Relaxed structures from a DFT study of Cl at the coincidence interface of Mo(110) with Ti-terminated TiN(111)

They can include metastable forms and reference structures, such as a clean host or a free molecule. Learned potentials proposed many of the starting structures, and made any amorphous part.

A periodic cell (ClMo83N39Ti52), relaxed in r2SCAN with the first 40 atoms held:
175
Lattice="7.2762 2.5725 0 -1.819 12.8626 0 1.4082 1.3979 23.1221" pbc="T T T"
N 3.259 3.461 18.85
N 6.189 3.461 18.849
N 0.016 13.747 18.849
N 1.681 6.017 18.855
N 4.643 6.024 18.851
N 7.595 6.029 18.851
N 3.031 8.578 18.867
N 5.992 8.583 18.862
N 7.358 11.148 18.868
N 1.496 11.155 18.86
N 4.421 11.15 18.865
N 2.935 13.741 18.851
N 5.852 13.734 18.855
Ti 1.846 2.611 20.042
Ti 4.768 2.605 20.049
Ti 3.209 5.189 20.025
Ti 6.176 5.189 20.032
Ti 1.546 7.737 20.031
Ti 4.521 7.745 20.024
Ti 7.502 7.755 20.022
Ti 2.92 10.304 20.05
Ti 5.861 10.306 20.041
Ti -0.001 10.304 20.053
Ti 1.472 12.885 20.053
Ti 4.369 12.88 20.054
Ti 5.852 15.462 20.052
Mo 3.229 3.897 22.427
Mo 5.931 3.897 22.409
Mo 2.426 6.517 22.389
Mo 5.132 6.501 22.402
Mo 7.82 6.482 22.423
Mo 1.534 9.121 22.399
Mo 4.26 9.118 22.399
Mo 6.982 9.105 22.392
Mo 0.562 11.66 22.371
Mo 3.323 11.675 22.378
Mo 6.073 11.687 22.39
Mo -0.437 14.193 22.389
Mo 2.311 14.204 22.375
Mo 5.072 14.217 22.37
Mo 0.954 1.246 1.492
Mo 0.058 3.826 1.525
Mo 2.777 3.823 1.514
Mo 5.5 3.822 1.507
Mo 1.895 6.397 1.51
Mo 4.615 6.397 1.519
Mo 0.981 8.974 1.471
Mo 3.715 8.974 1.481
Mo 6.444 8.972 1.491
Mo 0.05 11.545 1.467
Mo 2.785 11.548 1.463
Mo 5.522 11.55 1.469
Mo 1.865 14.108 1.485
Mo 4.594 14.113 1.47
Mo 1.879 2.539 3.722
Mo 4.604 2.541 3.716
Mo 0.966 5.111 3.716
Mo 3.696 5.115 3.732
Mo 6.428 5.109 3.725
Mo 0.063 7.688 3.714
Mo 2.788 7.69 3.715
Mo 5.516 7.688 3.717
Mo -0.849 10.261 3.691
Mo 1.881 10.262 3.695
Mo 4.61 10.259 3.701
Mo 0.964 12.833 3.7
Mo 3.701 12.831 3.699
Mo 5.51 15.404 3.711
Mo 4.613 6.399 5.948
Mo 0.963 8.983 5.925
Mo 3.7 8.978 5.932
Mo 6.432 8.976 5.937
Mo 0.06 11.547 5.937
Mo 5.512 11.546 5.933
Mo 2.785 11.554 5.924
Mo 1.884 14.121 5.946
Mo 4.612 14.124 5.941
Mo 0.973 1.26 5.95
Mo 0.059 3.836 5.957
Mo 2.789 3.833 5.961
Mo 5.519 3.83 5.96
Mo 1.891 6.416 5.961
Mo 0.044 7.694 8.138
Mo 2.753 7.684 8.131
Mo -0.835 10.275 8.132
Mo 1.913 10.272 8.122
Mo 4.602 10.262 8.141
Mo 1.89 2.538 8.195
Mo 4.621 2.545 8.187
Mo 0.955 5.099 8.174
Mo 3.684 5.113 8.184
Mo 6.429 5.106 8.189
Mo 5.487 7.705 8.161
Mo 0.977 12.848 8.153
Mo 3.727 12.844 8.154
Mo 5.533 15.421 8.181
Mo 2.834 11.639 10.312
Mo 1.03 1.276 10.405
Mo 2.77 3.821 10.408
Mo 5.528 3.836 10.408
Mo 1.742 6.308 10.365
Mo 4.594 6.355 10.362
Mo 7.284 6.383 10.393
Mo 0.846 8.994 10.353
Mo 6.39 8.952 10.363
Mo 0.148 11.576 10.357
Mo 5.514 11.551 10.368
Mo 1.977 14.129 10.396
Mo 4.716 14.165 10.377
Cl 3.197 8.429 11.001
Ti 1.81 2.595 12.724
Ti 4.707 2.59 12.727
Ti 0.348 5.169 12.742
Ti 3.271 5.166 12.734
Ti 6.185 5.17 12.726
Ti 3.014 10.314 12.734
Ti 1.422 12.872 12.732
Ti 4.361 12.869 12.734
Ti 5.789 15.446 12.723
Ti 1.659 7.726 12.822
Ti 4.711 7.732 12.775
Ti 0.048 10.298 12.757
Ti 6.034 10.328 12.782
N 3.256 1.731 13.928
N 1.776 4.321 13.922
N 4.701 4.316 13.924
N 7.616 4.312 13.925
N 0.22 6.884 13.939
N 3.178 6.901 13.911
N 6.132 6.891 13.923
N 1.585 9.464 13.931
N 4.539 9.472 13.891
N 0.012 12.019 13.932
N 2.947 12.015 13.919
N 5.891 12.035 13.935
N 4.36 14.591 13.928
Ti 3.225 3.455 15.127
Ti 6.151 3.452 15.125
Ti 1.703 6.035 15.149
Ti 4.639 6.037 15.131
Ti 7.571 6.035 15.131
Ti 0.141 8.609 15.146
Ti 3.095 8.612 15.149
Ti 6.039 8.614 15.137
Ti 1.517 11.164 15.129
Ti 4.463 11.167 15.13
Ti -0.018 13.739 15.125
Ti 2.91 13.736 15.12
Ti 5.846 13.736 15.128
N 1.793 2.594 16.385
N 4.721 2.592 16.386
N 3.2 5.166 16.384
N 6.136 5.166 16.383
N 1.634 7.741 16.396
N 4.582 7.739 16.387
N 7.531 7.737 16.389
N 0.067 10.312 16.401
N 3.01 10.312 16.395
N 5.953 10.313 16.395
N 1.478 12.882 16.392
N 4.407 12.88 16.394
N 5.827 15.457 16.391
Ti 3.123 6.872 17.648
Ti 6.074 6.879 17.642
Ti 1.563 9.437 17.649
Ti 4.501 9.436 17.648
Ti 7.448 9.441 17.643
Ti 2.975 12.014 17.648
Ti 1.75 4.308 17.651
Ti 4.693 4.312 17.651
Ti 7.633 4.313 17.655
Ti 0.048 12.02 17.653
Ti 5.904 12.012 17.651
Ti 1.47 14.6 17.655
Ti 4.397 14.597 17.654

A periodic cell (ClMo83N39Ti52), relaxed in r2SCAN with the first 40 atoms held:
175
Lattice="7.2762 2.5725 0 -1.819 12.8626 0 1.4082 1.3979 23.1221" pbc="T T T"
N 3.259 3.461 18.85
N 6.189 3.461 18.849
N 0.016 13.747 18.849
N 1.681 6.017 18.855
N 4.643 6.024 18.851
N 7.595 6.029 18.851
N 3.031 8.578 18.867
N 5.992 8.583 18.862
N 7.358 11.148 18.868
N 1.496 11.155 18.86
N 4.421 11.15 18.865
N 2.935 13.741 18.851
N 5.852 13.734 18.855
Ti 1.846 2.611 20.042
Ti 4.768 2.605 20.049
Ti 3.209 5.189 20.025
Ti 6.176 5.189 20.032
Ti 1.546 7.737 20.031
Ti 4.521 7.745 20.024
Ti 7.502 7.755 20.022
Ti 2.92 10.304 20.05
Ti 5.861 10.306 20.041
Ti -0.001 10.304 20.053
Ti 1.472 12.885 20.053
Ti 4.369 12.88 20.054
Ti 5.852 15.462 20.052
Mo 3.229 3.897 22.427
Mo 5.931 3.897 22.409
Mo 2.426 6.517 22.389
Mo 5.132 6.501 22.402
Mo 7.82 6.482 22.423
Mo 1.534 9.121 22.399
Mo 4.26 9.118 22.399
Mo 6.982 9.105 22.392
Mo 0.562 11.66 22.371
Mo 3.323 11.675 22.378
Mo 6.073 11.687 22.39
Mo -0.437 14.193 22.389
Mo 2.311 14.204 22.375
Mo 5.072 14.217 22.37
Mo 0.963 1.25 1.497
Mo 0.066 3.827 1.522
Mo 2.787 3.828 1.518
Mo 5.512 3.823 1.502
Mo 1.903 6.401 1.505
Mo 4.624 6.401 1.522
Mo 0.99 8.979 1.474
Mo 3.724 8.974 1.479
Mo 6.456 8.974 1.493
Mo 0.059 11.548 1.465
Mo 2.793 11.551 1.466
Mo 5.529 11.553 1.465
Mo 1.874 14.112 1.481
Mo 4.605 14.115 1.475
Mo 1.895 2.54 3.72
Mo 4.621 2.544 3.717
Mo 0.987 5.118 3.722
Mo 3.714 5.112 3.719
Mo 6.443 5.118 3.732
Mo 0.077 7.691 3.707
Mo 2.806 7.692 3.72
Mo 5.533 7.694 3.72
Mo -0.827 10.262 3.698
Mo 1.898 10.265 3.692
Mo 4.627 10.266 3.699
Mo 0.981 12.836 3.705
Mo 3.713 12.837 3.696
Mo 5.527 15.408 3.71
Mo 1.91 6.41 5.941
Mo 0.991 8.978 5.936
Mo 3.718 8.988 5.929
Mo 6.454 8.984 5.938
Mo 0.087 11.557 5.936
Mo 2.813 11.553 5.935
Mo 5.538 11.56 5.925
Mo 1.91 14.129 5.944
Mo 4.637 14.128 5.941
Mo 0.999 1.264 5.955
Mo 0.091 3.832 5.95
Mo 2.814 3.843 5.961
Mo 5.544 3.838 5.961
Mo 4.644 6.422 5.966
Mo 0.08 7.698 8.148
Mo 5.513 7.686 8.139
Mo -0.791 10.277 8.144
Mo 1.92 10.279 8.127
Mo 4.665 10.276 8.127
Mo 3.738 12.854 8.147
Mo 1.921 2.541 8.187
Mo 4.654 2.548 8.191
Mo 0.977 5.139 8.166
Mo 3.722 5.106 8.18
Mo 6.452 5.121 8.187
Mo 2.802 7.703 8.152
Mo 1.019 12.856 8.172
Mo 5.564 15.417 8.179
Mo 2.885 11.577 10.349
Mo 5.563 11.643 10.333
Mo 1.047 1.278 10.406
Mo 2.801 3.83 10.399
Mo 5.565 3.843 10.41
Mo 4.526 6.335 10.378
Mo 1.88 6.379 10.359
Mo 7.381 6.367 10.361
Mo 0.987 8.98 10.374
Mo 3.624 8.985 10.361
Mo 0.196 11.601 10.36
Mo 4.749 14.143 10.384
Mo 1.997 14.155 10.399
Cl 6.041 8.452 10.994
Ti 1.81 2.597 12.724
Ti 4.708 2.595 12.724
Ti 3.269 5.169 12.74
Ti 6.181 5.169 12.731
Ti 0.025 10.297 12.745
Ti 5.977 10.32 12.733
Ti 1.422 12.872 12.727
Ti 4.347 12.87 12.741
Ti 5.786 15.452 12.728
Ti 0.364 5.165 12.755
Ti 4.593 7.731 12.833
Ti 1.704 7.758 12.77
Ti 3.001 10.301 12.761
N 3.254 1.736 13.927
N 1.776 4.319 13.924
N 4.694 4.319 13.926
N 7.615 4.314 13.927
N 0.208 6.901 13.893
N 3.153 6.886 13.941
N 6.108 6.904 13.911
N 1.555 9.465 13.93
N 4.53 9.471 13.928
N 0.004 12.019 13.928
N 2.939 12.022 13.932
N 5.882 12.019 13.919
N 4.354 14.591 13.929
Ti 3.219 3.46 15.129
Ti 6.146 3.452 15.126
Ti 1.696 6.044 15.133
Ti 4.633 6.034 15.148
Ti 7.565 6.038 15.127
Ti 0.125 8.6 15.131
Ti 3.076 8.614 15.145
Ti 6.03 8.616 15.149
Ti 1.504 11.166 15.13
Ti 4.454 11.166 15.131
Ti -0.023 13.74 15.124
Ti 2.906 13.737 15.125
Ti 5.839 13.737 15.123
N 1.788 2.595 16.384
N 4.718 2.595 16.388
N 3.193 5.166 16.387
N 6.135 5.168 16.384
N 1.619 7.741 16.393
N 4.577 7.741 16.392
N 7.524 7.74 16.385
N 0.061 10.308 16.395
N 3.001 10.313 16.402
N 5.949 10.313 16.394
N 1.474 12.883 16.393
N 4.403 12.881 16.395
N 5.824 15.454 16.389
Ti 1.745 4.311 17.646
Ti 3.119 6.874 17.643
Ti 6.073 6.878 17.649
Ti 4.5 9.438 17.648
Ti 7.444 9.44 17.645
Ti 5.902 12.011 17.648
Ti 4.693 4.311 17.654
Ti 7.631 4.314 17.653
Ti 1.559 9.438 17.65
Ti 0.045 12.02 17.652
Ti 2.972 12.017 17.652
Ti 1.469 14.601 17.655
Ti 4.397 14.596 17.654

A periodic cell (ClMo83N39Ti52), relaxed in r2SCAN with the first 40 atoms held:
175
Lattice="7.2762 2.5725 0 -1.819 12.8626 0 1.4082 1.3979 23.1221" pbc="T T T"
N 3.259 3.461 18.85
N 6.189 3.461 18.849
N 0.016 13.747 18.849
N 1.681 6.017 18.855
N 4.643 6.024 18.851
N 7.595 6.029 18.851
N 3.031 8.578 18.867
N 5.992 8.583 18.862
N 7.358 11.148 18.868
N 1.496 11.155 18.86
N 4.421 11.15 18.865
N 2.935 13.741 18.851
N 5.852 13.734 18.855
Ti 1.846 2.611 20.042
Ti 4.768 2.605 20.049
Ti 3.209 5.189 20.025
Ti 6.176 5.189 20.032
Ti 1.546 7.737 20.031
Ti 4.521 7.745 20.024
Ti 7.502 7.755 20.022
Ti 2.92 10.304 20.05
Ti 5.861 10.306 20.041
Ti -0.001 10.304 20.053
Ti 1.472 12.885 20.053
Ti 4.369 12.88 20.054
Ti 5.852 15.462 20.052
Mo 3.229 3.897 22.427
Mo 5.931 3.897 22.409
Mo 2.426 6.517 22.389
Mo 5.132 6.501 22.402
Mo 7.82 6.482 22.423
Mo 1.534 9.121 22.399
Mo 4.26 9.118 22.399
Mo 6.982 9.105 22.392
Mo 0.562 11.66 22.371
Mo 3.323 11.675 22.378
Mo 6.073 11.687 22.39
Mo -0.437 14.193 22.389
Mo 2.311 14.204 22.375
Mo 5.072 14.217 22.37
Mo 0.944 1.243 1.495
Mo 0.047 3.823 1.521
Mo 2.763 3.823 1.518
Mo 5.489 3.82 1.501
Mo 1.884 6.395 1.507
Mo 4.605 6.397 1.522
Mo 0.97 8.975 1.472
Mo 3.702 8.973 1.478
Mo 6.435 8.969 1.494
Mo 0.041 11.543 1.464
Mo 2.776 11.547 1.466
Mo 5.511 11.546 1.466
Mo 1.853 14.108 1.48
Mo 4.583 14.111 1.473
Mo 1.859 2.539 3.721
Mo 4.583 2.538 3.716
Mo 0.945 5.115 3.729
Mo 3.679 5.11 3.726
Mo 6.409 5.109 3.724
Mo 0.042 7.688 3.709
Mo 2.768 7.686 3.712
Mo 5.493 7.683 3.712
Mo -0.869 10.259 3.693
Mo 1.862 10.257 3.698
Mo 4.592 10.258 3.708
Mo 0.949 12.829 3.703
Mo 3.676 12.831 3.692
Mo 5.49 15.404 3.705
Mo 1.855 6.396 5.947
Mo 0.94 8.974 5.928
Mo 3.673 8.973 5.932
Mo 2.752 11.543 5.933
Mo 0.028 11.551 5.926
Mo 5.479 11.553 5.923
Mo 1.854 14.121 5.946
Mo 4.579 14.116 5.941
Mo 0.943 1.255 5.951
Mo 0.03 3.83 5.959
Mo 2.758 3.827 5.96
Mo 5.487 3.83 5.954
Mo 4.576 6.404 5.953
Mo 6.409 8.985 5.955
Mo -0.01 7.684 8.124
Mo -0.848 10.272 8.123
Mo 1.842 10.257 8.139
Mo 4.557 10.262 8.128
Mo 3.674 12.847 8.139
Mo 1.85 2.539 8.191
Mo 4.582 2.553 8.187
Mo 0.912 5.11 8.18
Mo 3.655 5.103 8.188
Mo 6.395 5.104 8.195
Mo 2.719 7.7 8.155
Mo 5.461 7.669 8.166
Mo 0.958 12.841 8.162
Mo 5.484 15.416 8.159
Mo 0.08 11.63 10.31
Mo 5.352 11.583 10.334
Mo 1.005 1.253 10.403
Mo 2.726 3.824 10.408
Mo 5.506 3.834 10.407
Mo 1.809 6.347 10.367
Mo 4.494 6.367 10.385
Mo 7.248 6.375 10.404
Mo 6.231 8.863 10.355
Mo 3.621 8.959 10.368
Mo 2.755 11.553 10.362
Mo 4.658 14.146 10.368
Mo 1.935 14.153 10.39
Cl 0.368 8.411 11
Ti 1.81 2.59 12.727
Ti 4.708 2.585 12.722
Ti 0.354 5.162 12.74
Ti 3.278 5.171 12.729
Ti 6.187 5.169 12.725
Ti 4.694 7.742 12.744
Ti 0.062 10.309 12.731
Ti 1.438 12.869 12.725
Ti 5.789 15.445 12.727
Ti 1.774 7.724 12.804
Ti 3.089 10.325 12.79
Ti 6.006 10.291 12.806
Ti 4.387 12.871 12.751
N 3.264 1.73 13.928
N 1.785 4.317 13.922
N 4.702 4.315 13.924
N 7.619 4.306 13.926
N 0.246 6.897 13.915
N 3.209 6.888 13.928
N 6.13 6.894 13.92
N 1.598 9.471 13.892
N 4.564 9.456 13.938
N 0.022 12.012 13.918
N 2.961 12.033 13.937
N 5.924 12.03 13.932
N 4.369 14.591 13.932
Ti 3.23 3.454 15.127
Ti 6.157 3.45 15.125
Ti 1.71 6.034 15.139
Ti 4.646 6.037 15.134
Ti 7.579 6.029 15.129
Ti 0.161 8.607 15.149
Ti 3.106 8.61 15.143
Ti 6.05 8.608 15.149
Ti 1.531 11.163 15.128
Ti 4.484 11.178 15.143
Ti -0.013 13.737 15.12
Ti 2.92 13.736 15.126
Ti 5.863 13.735 15.126
N 1.797 2.591 16.384
N 4.725 2.594 16.388
N 3.205 5.164 16.385
N 6.142 5.165 16.384
N 1.64 7.738 16.392
N 4.592 7.737 16.391
N 7.538 7.736 16.387
N 0.076 10.312 16.395
N 3.017 10.313 16.397
N 5.97 10.313 16.398
N 1.483 12.881 16.392
N 4.415 12.885 16.399
N 5.832 15.455 16.389
Ti 1.751 4.309 17.648
Ti 3.125 6.874 17.641
Ti 6.08 6.876 17.647
Ti 1.565 9.437 17.649
Ti 4.505 9.437 17.645
Ti 7.452 9.439 17.649
Ti 0.051 12.019 17.649
Ti 5.908 12.012 17.65
Ti 4.697 4.311 17.653
Ti 7.635 4.311 17.654
Ti 2.977 12.016 17.652
Ti 1.471 14.602 17.655
Ti 4.4 14.597 17.654

A periodic cell (ClMo83N39Ti52), relaxed in r2SCAN with the first 40 atoms held:
175
Lattice="7.2762 2.5725 0 -1.819 12.8626 0 1.4082 1.3979 23.1221" pbc="T T T"
N 3.259 3.461 18.85
N 6.189 3.461 18.849
N 0.016 13.747 18.849
N 1.681 6.017 18.855
N 4.643 6.024 18.851
N 7.595 6.029 18.851
N 3.031 8.578 18.867
N 5.992 8.583 18.862
N 7.358 11.148 18.868
N 1.496 11.155 18.86
N 4.421 11.15 18.865
N 2.935 13.741 18.851
N 5.852 13.734 18.855
Ti 1.846 2.611 20.042
Ti 4.768 2.605 20.049
Ti 3.209 5.189 20.025
Ti 6.176 5.189 20.032
Ti 1.546 7.737 20.031
Ti 4.521 7.745 20.024
Ti 7.502 7.755 20.022
Ti 2.92 10.304 20.05
Ti 5.861 10.306 20.041
Ti -0.001 10.304 20.053
Ti 1.472 12.885 20.053
Ti 4.369 12.88 20.054
Ti 5.852 15.462 20.052
Mo 3.229 3.897 22.427
Mo 5.931 3.897 22.409
Mo 2.426 6.517 22.389
Mo 5.132 6.501 22.402
Mo 7.82 6.482 22.423
Mo 1.534 9.121 22.399
Mo 4.26 9.118 22.399
Mo 6.982 9.105 22.392
Mo 0.562 11.66 22.371
Mo 3.323 11.675 22.378
Mo 6.073 11.687 22.39
Mo -0.437 14.193 22.389
Mo 2.311 14.204 22.375
Mo 5.072 14.217 22.37
Mo 0.955 1.242 1.49
Mo 0.059 3.821 1.524
Mo 2.779 3.818 1.512
Mo 5.505 3.815 1.506
Mo 1.899 6.393 1.507
Mo 4.619 6.393 1.517
Mo 0.982 8.975 1.47
Mo 3.717 8.97 1.481
Mo 6.449 8.968 1.489
Mo 0.055 11.541 1.468
Mo 2.79 11.544 1.463
Mo 5.523 11.546 1.467
Mo 1.867 14.104 1.485
Mo 4.599 14.109 1.472
Mo 1.885 2.531 3.721
Mo 4.609 2.534 3.713
Mo 0.974 5.105 3.718
Mo 3.706 5.105 3.724
Mo 6.435 5.102 3.724
Mo 0.067 7.679 3.703
Mo 2.792 7.678 3.705
Mo 5.516 7.682 3.718
Mo -0.843 10.25 3.699
Mo 1.887 10.252 3.703
Mo 4.618 10.253 3.701
Mo 0.972 12.826 3.698
Mo 3.702 12.824 3.697
Mo 5.521 15.393 3.715
Mo 1.89 6.397 5.947
Mo 4.616 6.391 5.948
Mo 0.986 8.962 5.923
Mo 3.715 8.972 5.939
Mo 6.441 8.962 5.934
Mo 0.063 11.527 5.948
Mo 2.795 11.54 5.925
Mo 5.526 11.538 5.926
Mo 4.615 14.115 5.935
Mo 0.983 1.246 5.956
Mo 0.067 3.82 5.951
Mo 2.796 3.818 5.951
Mo 5.524 3.822 5.957
Mo 1.892 14.105 5.951
Mo 0.037 7.673 8.13
Mo 2.784 7.67 8.14
Mo 1.908 10.25 8.135
Mo -0.804 10.27 8.117
Mo 4.623 10.254 8.138
Mo 3.742 12.811 8.143
Mo 1.893 2.536 8.191
Mo 4.625 2.545 8.177
Mo 0.975 5.093 8.165
Mo 3.699 5.094 8.187
Mo 6.435 5.102 8.187
Mo 5.502 7.675 8.165
Mo 1.004 12.845 8.165
Mo 5.551 15.404 8.17
Mo 1.034 8.958 10.348
Mo 2.85 11.566 10.334
Mo 4.655 14.179 10.326
Mo 1.032 1.263 10.408
Mo 2.775 3.805 10.402
Mo 5.549 3.826 10.405
Mo 4.536 6.349 10.381
Mo 1.816 6.371 10.371
Mo 7.287 6.387 10.393
Mo 6.379 8.862 10.351
Mo 3.659 8.952 10.38
Mo 0.224 11.626 10.357
Mo 1.976 14.132 10.389
Cl 5.925 12.108 10.963
Ti 1.809 2.599 12.722
Ti 4.708 2.594 12.725
Ti 0.336 5.185 12.738
Ti 3.267 5.181 12.722
Ti 6.181 5.179 12.725
Ti 4.662 7.755 12.741
Ti 5.964 10.316 12.706
Ti 1.43 12.879 12.749
Ti 4.346 12.88 12.748
Ti 5.796 15.458 12.738
Ti 1.679 7.745 12.759
Ti 0.077 10.318 12.825
Ti 2.999 10.295 12.781
N 3.257 1.742 13.931
N 1.769 4.33 13.911
N 4.694 4.323 13.918
N 7.614 4.318 13.925
N 0.198 6.909 13.905
N 3.172 6.905 13.909
N 6.114 6.907 13.907
N 4.535 9.47 13.915
N 2.945 12.029 13.942
N 5.896 12.03 13.944
N 4.359 14.594 13.929
N 1.567 9.457 13.951
N 0.014 12.032 13.953
Ti 3.218 3.469 15.125
Ti 6.147 3.459 15.125
Ti 1.699 6.043 15.129
Ti 4.636 6.045 15.126
Ti 7.566 6.041 15.126
Ti 0.133 8.592 15.149
Ti 3.079 8.61 15.139
Ti 6.029 8.614 15.129
Ti 4.462 11.176 15.137
Ti -0.021 13.745 15.129
Ti 2.911 13.748 15.132
Ti 5.845 13.747 15.137
Ti 1.518 11.177 15.156
N 1.79 2.602 16.384
N 4.718 2.601 16.387
N 3.193 5.172 16.379
N 6.133 5.173 16.381
N 1.627 7.739 16.392
N 4.579 7.741 16.385
N 7.526 7.742 16.38
N 0.064 10.311 16.401
N 3.012 10.312 16.401
N 5.95 10.312 16.394
N 1.477 12.889 16.401
N 4.406 12.885 16.399
N 5.824 15.462 16.394
Ti 1.746 4.311 17.648
Ti 4.692 4.314 17.649
Ti 3.12 6.872 17.64
Ti 6.074 6.878 17.645
Ti 4.502 9.436 17.648
Ti 7.446 9.44 17.642
Ti 7.63 4.316 17.654
Ti 1.563 9.437 17.653
Ti 0.046 12.022 17.658
Ti 2.974 12.017 17.655
Ti 5.903 12.013 17.651
Ti 1.47 14.604 17.656
Ti 4.397 14.599 17.655

A periodic cell (ClMo83N39Ti52), relaxed in r2SCAN with the first 40 atoms held:
175
Lattice="7.2762 2.5725 0 -1.819 12.8626 0 1.4082 1.3979 23.1221" pbc="T T T"
N 3.259 3.461 18.85
N 6.189 3.461 18.849
N 0.016 13.747 18.849
N 1.681 6.017 18.855
N 4.643 6.024 18.851
N 7.595 6.029 18.851
N 3.031 8.578 18.867
N 5.992 8.583 18.862
N 7.358 11.148 18.868
N 1.496 11.155 18.86
N 4.421 11.15 18.865
N 2.935 13.741 18.851
N 5.852 13.734 18.855
Ti 1.846 2.611 20.042
Ti 4.768 2.605 20.049
Ti 3.209 5.189 20.025
Ti 6.176 5.189 20.032
Ti 1.546 7.737 20.031
Ti 4.521 7.745 20.024
Ti 7.502 7.755 20.022
Ti 2.92 10.304 20.05
Ti 5.861 10.306 20.041
Ti -0.001 10.304 20.053
Ti 1.472 12.885 20.053
Ti 4.369 12.88 20.054
Ti 5.852 15.462 20.052
Mo 3.229 3.897 22.427
Mo 5.931 3.897 22.409
Mo 2.426 6.517 22.389
Mo 5.132 6.501 22.402
Mo 7.82 6.482 22.423
Mo 1.534 9.121 22.399
Mo 4.26 9.118 22.399
Mo 6.982 9.105 22.392
Mo 0.562 11.66 22.371
Mo 3.323 11.675 22.378
Mo 6.073 11.687 22.39
Mo -0.437 14.193 22.389
Mo 2.311 14.204 22.375
Mo 5.072 14.217 22.37
Mo 0.946 1.237 1.496
Mo 0.048 3.817 1.52
Mo 2.769 3.814 1.518
Mo 5.492 3.814 1.5
Mo 1.889 6.389 1.506
Mo 4.607 6.39 1.522
Mo 0.973 8.97 1.473
Mo 3.707 8.967 1.478
Mo 6.439 8.964 1.493
Mo 0.047 11.537 1.464
Mo 2.778 11.542 1.465
Mo 5.513 11.545 1.465
Mo 1.859 14.103 1.482
Mo 4.589 14.106 1.474
Mo 1.867 2.529 3.719
Mo 4.595 2.525 3.722
Mo 0.956 5.102 3.722
Mo 3.687 5.099 3.724
Mo 6.416 5.099 3.725
Mo 0.048 7.674 3.7
Mo 2.769 7.678 3.714
Mo 5.501 7.675 3.715
Mo -0.862 10.247 3.703
Mo 1.871 10.248 3.698
Mo 4.598 10.246 3.699
Mo 0.952 12.819 3.702
Mo 3.684 12.818 3.7
Mo 5.501 15.394 3.703
Mo 0.038 3.812 5.949
Mo 1.86 6.386 5.945
Mo 4.588 6.386 5.949
Mo 0.957 8.966 5.936
Mo 3.684 8.956 5.93
Mo 6.409 8.964 5.944
Mo 0.039 11.532 5.928
Mo 2.77 11.531 5.928
Mo 5.505 11.529 5.921
Mo 1.86 14.109 5.939
Mo 0.954 1.235 5.959
Mo 2.766 3.815 5.958
Mo 5.501 3.811 5.96
Mo 4.584 14.092 5.955
Mo 0.019 7.663 8.133
Mo -0.853 10.243 8.143
Mo 1.863 10.244 8.135
Mo 4.554 10.24 8.129
Mo 0.977 12.802 8.148
Mo 3.712 12.838 8.125
Mo 1.859 2.535 8.181
Mo 4.603 2.53 8.18
Mo 0.929 5.089 8.182
Mo 3.666 5.095 8.184
Mo 6.4 5.099 8.193
Mo 2.737 7.668 8.156
Mo 5.482 7.661 8.16
Mo 5.515 15.409 8.172
Mo 5.53 11.538 10.344
Mo 0.099 11.565 10.333
Mo 1.885 14.165 10.345
Mo 1.007 1.251 10.395
Mo 2.751 3.812 10.401
Mo 5.511 3.817 10.409
Mo 1.76 6.335 10.378
Mo 4.504 6.372 10.386
Mo 7.259 6.36 10.396
Mo 0.884 8.941 10.373
Mo 3.607 8.854 10.362
Mo 6.318 8.938 10.375
Mo 4.734 14.176 10.375
Cl 3.095 12.071 10.947
Ti 1.81 2.595 12.723
Ti 4.712 2.598 12.735
Ti 0.347 5.178 12.726
Ti 3.273 5.178 12.726
Ti 6.184 5.172 12.721
Ti 4.678 7.754 12.747
Ti 3.017 10.309 12.703
Ti 1.426 12.879 12.737
Ti 5.796 15.455 12.744
Ti 1.717 7.748 12.751
Ti 0.056 10.296 12.764
Ti 6.006 10.311 12.766
Ti 4.423 12.89 12.823
N 3.263 1.733 13.926
N 1.776 4.326 13.914
N 4.7 4.321 13.921
N 7.619 4.318 13.928
N 0.235 6.9 13.912
N 3.184 6.905 13.906
N 6.123 6.903 13.91
N 1.595 9.466 13.917
N 4.535 9.475 13.912
N 0.021 12.027 13.938
N 2.962 12.027 13.939
N 5.91 12.025 13.955
N 4.372 14.604 13.951
Ti 3.226 3.461 15.126
Ti 6.153 3.458 15.129
Ti 1.708 6.044 15.13
Ti 4.639 6.041 15.128
Ti 7.571 6.043 15.126
Ti 0.141 8.606 15.138
Ti 3.095 8.61 15.133
Ti 6.044 8.614 15.134
Ti 1.53 11.172 15.133
Ti 4.472 11.162 15.146
Ti -0.012 13.749 15.13
Ti 2.918 13.747 15.135
Ti 5.864 13.749 15.153
N 1.794 2.6 16.385
N 4.721 2.6 16.39
N 3.2 5.17 16.382
N 6.138 5.173 16.382
N 1.635 7.741 16.389
N 4.584 7.741 16.383
N 7.532 7.742 16.381
N 0.078 10.312 16.399
N 3.012 10.312 16.395
N 5.963 10.311 16.395
N 1.481 12.886 16.396
N 4.412 12.884 16.399
N 5.832 15.462 16.398
Ti 1.749 4.311 17.645
Ti 3.124 6.873 17.644
Ti 6.075 6.879 17.645
Ti 1.566 9.437 17.648
Ti 4.503 9.437 17.644
Ti 7.45 9.439 17.642
Ti 4.693 4.315 17.651
Ti 7.634 4.315 17.654
Ti 0.051 12.021 17.655
Ti 2.976 12.017 17.652
Ti 5.908 12.012 17.653
Ti 1.471 14.603 17.657
Ti 4.399 14.599 17.659
